Relaxed structures: Pnma YScO3(100) on I-42d AgGaS2(110)

2 cells of YScO3(100) on 2 of AgGaS2(110), with [010] along [1-10]; the film is strained by +2.8% and −4.8% in the plane and +0.9% along its normal. The learned potential PET-MAD placed the film on the substrate, for up to three pairs of terminations. DFT then relaxed up to 6 Å on each side of the interface, with the rest of the substrate held and the rest of the film rigid, and the same atoms of each slab alone.

The interface (22 Ag, 22 Ga, 84 O, 44 S, 28 Sc and 28 Y atoms), relaxed in r2SCAN+rVV10:
228
Lattice="5.0131 6.375 0 -8.1069 6.375 0 0 0 56" pbc="T T F"
S -3.71 5.71 7.199
S 2.85 5.71 7.199
S 0.042 2.32 7.853
S -1.504 8.695 7.853
Ag -4.293 3.533 8.172
Ag 2.267 3.533 8.172
Ga -2.009 6.538 8.227
Ga 4.551 6.538 8.227
Ag -4.603 6.259 9.505
Ag 1.957 6.259 9.505
S -0.564 5.521 9.617
S -2.111 11.896 9.617
Ga -0.791 3.246 9.743
Ga -2.338 9.621 9.743
S -2.923 2.438 9.963
S -4.47 8.813 9.963
S 0.32 2.533 11.627
S -1.227 8.908 11.627
Ag -0.022 0.018 11.804
Ga 2.497 3.181 11.787
Ag -1.569 6.393 11.804
Ga 0.95 9.556 11.787
S -3.934 5.462 11.9
S 2.626 5.462 11.9
S -4.682 8.645 13.655
S 1.878 8.645 13.655
Ag -0.773 3.188 13.809
Ga -4.827 6.375 13.809
Ga 1.733 6.375 13.809
Ag -2.32 9.562 13.809
S -6.999 5.699 13.962
S -0.439 5.699 13.962
S -3.719 5.699 15.683
S 2.841 5.699 15.683
Ga 0 0 15.836
Ag -4.053 3.188 15.836
Ag 2.506 3.188 15.836
Ga -1.547 6.375 15.836
S 0.145 2.27 15.99
S -1.402 8.645 15.99
S -0.629 5.457 17.71
S -2.175 11.832 17.71
Ga -0.773 3.188 17.864
Ag -4.827 6.375 17.864
Ag 1.733 6.375 17.864
Ga -2.32 9.562 17.864
S -2.945 2.511 18.017
S -4.492 8.886 18.017
S 0.335 2.511 19.738
S -1.212 8.886 19.738
Ag 0 0 19.891
Ga -4.053 3.188 19.891
Ga 2.506 3.188 19.891
Ag -1.547 6.375 19.891
S -3.908 5.457 20.045
S 2.651 5.457 20.045
S -4.682 8.645 21.765
S 1.878 8.645 21.765
Ag -0.773 3.188 21.919
Ga -4.827 6.375 21.919
Ga 1.733 6.375 21.919
Ag -2.32 9.562 21.919
S -6.999 5.699 22.072
S -0.439 5.699 22.072
S -3.672 5.653 23.734
S 2.832 5.68 23.799
Ga -1.523 6.398 23.949
Ga 4.998 6.358 23.938
S 0.175 2.257 24.044
Ag -5.548 9.52 24.019
Ag 0.953 9.518 23.984
S -1.431 8.67 24.153
S -0.602 5.489 25.819
Ag -4.843 6.353 25.775
S -2.231 11.848 25.849
Ga -0.753 3.211 25.887
Ag 1.835 6.326 26.048
Ga -2.33 9.577 26.05
S -2.906 2.483 26.153
S -4.479 8.874 26.237
Ag -1.93 6.45 27.75
S 0.232 2.515 27.77
Ag 4.565 6.453 27.763
Ga -3.9 3.469 27.937
S -1.13 8.96 27.946
Ga 2.393 3.15 28.027
S -4.26 5.617 28.079
S 2.302 5.414 28.404
O -3.362 2.997 29.68
O -5.207 8.974 29.738
O -1.086 5.953 29.947
O -7.432 6.231 29.938
Y -0.342 8.063 30.488
Y 3.869 4.987 30.592
O -0.34 3.036 30.651
Sc 0.453 4.928 30.704
Sc -6.013 5.037 30.681
Sc -2.018 1.874 30.779
Sc -3.685 8.071 30.81
O -4.38 6.207 30.867
O -2.675 9.962 30.92
Y 1.264 1.648 31.124
Y -2.665 4.915 31.105
O 1.337 6.919 31.053
O 2.109 4.444 31.89
O 3.87 6.782 31.918
O -2.006 7.617 31.924
O -0.161 9.878 31.854
O -2.429 2.861 32.449
O -0.525 5.154 32.532
O -6.537 5.883 32.521
O -4.694 8.32 32.494
Y 1.837 6.42 33.211
Y -2.155 9.669 33.182
O 0.759 2.146 33.316
O -3.244 5.328 33.333
Sc -0.003 0.186 33.648
Sc -4.044 3.371 33.603
Sc 2.491 3.356 33.622
Sc -1.542 6.56 33.631
O 0.226 7.763 33.9
O -3.843 10.932 33.864
Y -0.873 3.483 34.004
Y -4.935 6.598 33.978
O -0.637 10.313 34.731
O 1.593 4.793 34.757
O 3.377 7.073 34.759
O -2.431 8.027 34.752
O -2.927 3.218 35.359
O -1.127 5.504 35.36
O -6.981 6.406 35.359
O -5.181 8.692 35.36
Y 3.653 5.042 36.08
Y -0.401 8.23 36.08
O -0.253 2.956 36.176
O -4.306 6.144 36.176
Sc -2.017 1.767 36.488
Sc -6.07 4.954 36.488
Sc 0.491 4.953 36.488
Sc -3.563 8.141 36.488
O 1.235 6.948 36.8
O -2.818 10.136 36.8
Y -2.67 4.867 36.893
Y -6.724 8.054 36.893
O 2.112 4.4 37.612
O 3.91 6.691 37.614
O -1.942 7.588 37.612
O -0.143 9.879 37.614
O -2.421 2.809 38.245
O -0.621 5.095 38.244
O -6.474 5.997 38.245
O -4.675 8.283 38.244
Y 1.863 6.458 38.965
Y -2.19 9.645 38.965
O 0.758 2.168 39.058
O -3.296 5.356 39.058
Sc 0.012 0.172 39.369
Sc -4.042 3.36 39.369
Sc 2.52 3.36 39.369
Sc -1.533 6.548 39.369
O 0.228 7.738 39.681
O -3.825 10.926 39.681
Y -0.88 3.447 39.777
Y -4.934 6.635 39.777
O 1.61 4.811 40.499
O 3.405 7.1 40.496
O -2.444 7.999 40.499
O -0.648 10.287 40.496
O -2.927 3.218 41.125
O -1.127 5.504 41.126
O -6.981 6.406 41.125
O -5.181 8.692 41.126
Y 3.653 5.042 41.846
Y -0.401 8.23 41.846
O -0.253 2.956 41.942
O -4.306 6.144 41.942
Sc -2.017 1.767 42.254
Sc -6.07 4.954 42.254
Sc 0.491 4.953 42.254
Sc -3.563 8.141 42.254
O 1.235 6.948 42.565
O -2.818 10.136 42.565
Y -2.67 4.867 42.658
Y -6.724 8.054 42.658
O 2.112 4.4 43.378
O 3.91 6.691 43.38
O -1.942 7.588 43.378
O -0.143 9.879 43.38
O -2.419 2.831 43.968
O -0.633 5.098 43.971
O -6.473 6.018 43.968
O -4.687 8.285 43.971
Y 1.868 6.447 44.718
Y -2.185 9.635 44.718
O 0.765 2.16 44.885
O -3.289 5.348 44.885
Sc 0.022 0.136 45.13
Sc -4.032 3.323 45.13
Sc 2.555 3.357 45.133
Sc -1.498 6.544 45.133
Y -0.9 3.468 45.532
Y -4.953 6.655 45.532
O 0.241 7.73 45.486
O -3.813 10.917 45.486
O 1.58 4.792 46.217
O 3.409 7.12 46.215
O -2.474 7.98 46.217
O -0.645 10.307 46.215
O -2.844 3.172 46.796
O -1.07 5.427 46.799
O -6.897 6.359 46.796
O -5.124 8.614 46.799
Y 3.748 4.97 47.745
Y -0.306 8.157 47.745
O -0.435 3.101 47.887
O -4.488 6.289 47.887
Sc -1.987 1.607 47.958
Sc -6.04 4.795 47.958
Sc 0.653 4.962 47.962
Sc -3.401 8.149 47.962
Y 1.227 1.793 48.174
Y -2.826 4.98 48.174
O 1.347 6.859 48.3
O -2.706 10.047 48.3
O -0.57 0.469 48.801
O -4.623 3.656 48.801
O 2.091 3.853 48.805
O -1.963 7.041 48.805

The strained slab of Pnma YScO3(100) alone (84 O, 28 Sc and 28 Y atoms), relaxed in r2SCAN+rVV10:
140
Lattice="5.0131 6.375 0 -8.1069 6.375 0 0 0 32" pbc="T T F"
O -3.448 3.059 6.569
O -1.099 6.045 6.569
O -7.5 6.246 6.569
O -5.153 9.232 6.569
O -0.351 3.04 7.064
O -4.403 6.227 7.064
Y 3.817 4.922 7.188
Y -0.238 8.11 7.188
Sc -2.032 1.921 7.412
Sc 0.34 4.938 7.41
Sc -6.085 5.109 7.411
Sc -3.713 8.125 7.41
O 1.426 6.801 7.479
O -2.626 9.988 7.477
Y 1.3 1.741 7.628
Y -2.752 4.928 7.628
O 2.056 4.477 8.562
O 3.834 6.738 8.562
O -1.998 7.664 8.562
O -0.22 9.925 8.563
O -2.422 2.786 9.154
O -0.593 5.112 9.153
O -6.475 5.975 9.153
O -4.646 8.3 9.153
Y 1.885 6.44 9.836
Y -2.169 9.627 9.836
O 0.745 2.178 9.879
O -3.308 5.365 9.879
Sc 0.003 0.209 10.236
Sc -4.05 3.397 10.236
Sc 2.484 3.364 10.234
Sc -1.57 6.551 10.234
O 0.218 7.751 10.472
O -3.835 10.939 10.472
Y -0.883 3.459 10.659
Y -4.936 6.647 10.658
O 1.614 4.811 11.391
O 3.402 7.085 11.392
O -2.44 7.998 11.391
O -0.652 10.273 11.392
O -2.927 3.221 11.99
O -1.127 5.507 11.991
O -6.981 6.408 11.99
O -5.181 8.694 11.991
Y 3.653 5.045 12.711
Y -0.401 8.232 12.711
O -0.253 2.959 12.807
O -4.306 6.146 12.807
Sc -2.016 1.769 13.119
Sc -6.07 4.957 13.119
Sc 0.491 4.956 13.119
Sc -3.563 8.143 13.119
O 1.235 6.951 13.43
O -2.818 10.138 13.43
Y -2.67 4.869 13.524
Y -6.724 8.057 13.524
O 2.112 4.403 14.243
O 3.91 6.694 14.245
O -1.942 7.59 14.243
O -0.143 9.881 14.245
O -2.421 2.812 14.875
O -0.621 5.098 14.875
O -6.474 5.999 14.875
O -4.675 8.285 14.875
Y 1.863 6.46 15.596
Y -2.19 9.648 15.596
O 0.758 2.171 15.689
O -3.296 5.358 15.689
Sc 0.012 0.175 16
Sc -4.042 3.362 16
Sc 2.52 3.363 15.999
Sc -1.533 6.55 15.999
O 0.228 7.741 16.312
O -3.825 10.928 16.312
Y -0.88 3.45 16.407
Y -4.934 6.637 16.407
O 1.61 4.814 17.13
O 3.405 7.102 17.127
O -2.444 8.001 17.13
O -0.648 10.29 17.127
O -2.927 3.221 17.756
O -1.127 5.507 17.757
O -6.981 6.408 17.756
O -5.181 8.694 17.757
Y 3.653 5.045 18.477
Y -0.401 8.232 18.477
O -0.253 2.959 18.573
O -4.306 6.146 18.573
Sc -2.016 1.769 18.884
Sc -6.07 4.957 18.884
Sc 0.491 4.956 18.885
Sc -3.563 8.143 18.885
O 1.235 6.951 19.196
O -2.818 10.138 19.196
Y -2.67 4.869 19.289
Y -6.724 8.057 19.289
O 2.112 4.403 20.009
O 3.91 6.694 20.01
O -1.942 7.59 20.009
O -0.143 9.881 20.01
O -2.419 2.833 20.599
O -0.633 5.1 20.602
O -6.473 6.021 20.599
O -4.686 8.288 20.602
Y 1.868 6.45 21.349
Y -2.185 9.637 21.349
O 0.765 2.163 21.516
O -3.289 5.35 21.516
Sc 0.022 0.138 21.761
Sc -4.032 3.326 21.761
Sc 2.555 3.359 21.764
Sc -1.498 6.547 21.764
O 0.241 7.732 22.117
O -3.813 10.92 22.117
Y -0.9 3.47 22.163
Y -4.953 6.658 22.163
O 1.58 4.795 22.848
O 3.409 7.122 22.846
O -2.474 7.982 22.848
O -0.645 10.31 22.846
O -2.844 3.174 23.427
O -1.07 5.429 23.43
O -6.897 6.362 23.427
O -5.124 8.617 23.43
Y 3.748 4.972 24.375
Y -0.306 8.159 24.375
O -0.435 3.104 24.517
O -4.488 6.291 24.517
Sc -1.987 1.609 24.588
Sc -6.04 4.797 24.588
Sc 0.653 4.964 24.593
Sc -3.401 8.152 24.593
Y 1.227 1.795 24.805
Y -2.826 4.983 24.805
O 1.347 6.862 24.93
O -2.706 10.049 24.93
O -0.57 0.471 25.432
O -4.623 3.659 25.432
O 2.091 3.856 25.436
O -1.963 7.043 25.436
